Relaxed crystal structures

Sn11SiO24 (Cmmm), relaxed in HSE06:
{"group": "Cmmm", "cell": {"a": 19.952, "b": 6.671, "c": 6.298}, "sites": [["Si", "2a", 0, 0, 0], ["Sn", "2d", 0, 0, 0.5], ["Sn", "4g", 0.3319, 0, 0], ["Sn", "4h", 0.3315, 0, 0.5], ["Sn", "4l", 0, 0.5, 0.2447], ["Sn", "8o", 0.1626, 0, 0.2471], ["O", "4g", 0.0932, 0, 0], ["O", "4g", 0.2285, 0, 0], ["O", "4g", 0.4338, 0, 0], ["O", "4h", 0.0999, 0, 0.5], ["O", "4h", 0.2289, 0, 0.5], ["O", "4h", 0.4358, 0, 0.5], ["O", "8n", 0, 0.1819, 0.2237], ["O", "16r", 0.3333, 0.1946, 0.2497]]}

SnO2 (C2/m), relaxed in HSE06:
{"group": "C2/m", "cell": {"a": 14.865, "b": 3.185, "c": 4.847, "beta": 92.62}, "sites": [["Sn", "2a", 0, 0, 0], ["Sn", "4i", 0.6575, 0, 0.5245], ["O", "4i", 0.0959, 0, 0.3182], ["O", "4i", 0.563, 0, 0.8194], ["O", "4i", 0.2262, 0, 0.7053]]}

SnO2 (P21/c), relaxed in HSE06:
{"group": "P2_1/c", "cell": {"a": 8.074, "b": 4.716, "c": 5.743, "beta": 102.44}, "sites": [["Sn", "2a", 0, 0, 0], ["Sn", "4e", 0.3348, -0.0023, 0.7855], ["O", "4e", 0.1107, 0.2144, 0.7602], ["O", "4e", 0.2226, 0.7759, 0.0276], ["O", "4e", 0.4467, 0.2311, 0.0911]]}

SnO2 (C2/m), relaxed in r2SCAN0:
{"group": "C2/m", "cell": {"a": 24.238, "b": 3.169, "c": 4.756, "beta": 91.47}, "sites": [["Sn", "2a", 0, 0, 0], ["Sn", "4i", 0.5969, 0, 0.5128], ["Sn", "4i", 0.1936, 0, 0.0275], ["O", "4i", 0.5381, 0, 0.197], ["O", "4i", 0.0588, 0, 0.6998], ["O", "4i", 0.6563, 0, 0.8223], ["O", "4i", 0.1349, 0, 0.3244], ["O", "4i", 0.7352, 0, 0.2086]]}

Sn3O4 (P42/mbc), relaxed in HSE06:
{"group": "P4_2/mbc", "cell": {"a": 8.695, "c": 6.218}, "sites": [["Sn", "4d", 0, 0.5, 0.25], ["Sn", "8h", 0.1486, 0.1671, 0], ["O", "8g", 0.668, 0.168, 0.25], ["O", "8h", 0.1006, 0.6226, 0]]}
